Relaxed point defects in LuNb3O6 (P6322)

Each is one defect in a periodic cell, named by the atoms that it adds and removes. Nearby atoms may have rearranged, and its site needn't be the most stable one. Unless it was free, the lattice is the bulk crystal's, which may come from another functional.

One Nb vacancy (Lu8Nb23O48, net moment 1 μB), relaxed in r2SCAN:
79
Lattice="-10.0995 0 0 5.0498 -8.7464 0 0 0 11.2967" pbc="T T T"
O -6.805 -2.768 1.24
O 0.862 -7.256 1.284
O -4.264 -7.091 1.317
O -1.672 -5.928 1.272
O -6.707 -5.802 1.285
O -4.264 -4.357 1.279
O 0.785 -4.434 1.275
O -1.699 -2.895 1.279
O 0.846 -1.589 1.265
O -4.135 -1.46 1.265
O -6.556 -0.03 1.296
O -1.648 -0.041 1.294
Lu -7.655 -1.299 2.713
Lu -5.089 -5.8 2.84
Lu -0.043 -5.848 2.829
Lu -2.515 -1.457 2.817
O -0.862 -7.255 4.333
O -5.908 -7.242 4.333
O -3.439 -5.831 4.346
O 1.612 -5.843 4.321
O -5.904 -4.387 4.342
O -0.86 -4.419 4.318
O -8.427 -2.853 4.307
O -3.381 -2.88 4.32
O -0.909 -1.462 4.322
O -5.978 -1.447 4.318
O -8.438 -0.007 4.332
O -3.37 -0.03 4.319
Nb -1.708 -8.745 5.635
Nb 3.346 -8.745 5.635
Nb -4.247 -7.293 5.649
Nb 0.802 -7.3 5.644
Nb 3.326 -5.813 5.64
Nb 0.821 -4.373 5.618
Nb -6.778 -2.911 5.616
Nb -1.724 -2.931 5.629
Nb 0.803 -1.451 5.621
Nb -4.248 -1.444 5.626
Nb -1.728 -5.833 5.653
Nb -4.229 -4.371 5.652
O -3.388 -8.737 6.938
O 4.141 -7.282 6.948
O 1.669 -5.864 6.949
O -0.854 -4.357 6.928
O -3.438 -2.902 6.948
O 1.611 -2.913 6.924
O -5.912 -1.489 6.936
O -0.858 -1.503 6.936
O 1.68 -8.714 6.95
O -0.928 -7.297 6.951
O -3.377 -5.892 6.963
O -5.91 -4.326 6.951
Lu -5.093 -2.897 8.44
Lu -0.039 -2.945 8.43
Lu 2.535 -7.287 8.452
Lu -2.605 -7.445 8.556
O -1.507 -8.714 9.973
O 3.401 -8.703 9.975
O 0.915 -7.284 10.004
O -4.204 -7.155 10.004
O -1.755 -5.976 10.029
O 3.351 -5.849 9.99
O 0.786 -4.387 9.99
O -4.265 -4.311 9.995
O -1.658 -2.942 9.984
O -6.722 -2.816 9.998
O 0.786 -1.654 9.952
O -4.188 -1.489 9.985
Nb 1.744 -8.745 11.283
Nb -0.768 -7.364 11.285
Nb -5.836 -7.274 11.295
Nb -3.466 -5.803 11.289
Nb 1.705 -5.824 11.29
Nb -0.892 -4.429 11.281
Nb -5.941 -4.315 11.285
Nb -3.345 -2.92 11.277
Nb 1.583 -2.942 11.277
Nb -0.786 -1.47 11.271
Nb -5.818 -1.38 11.281
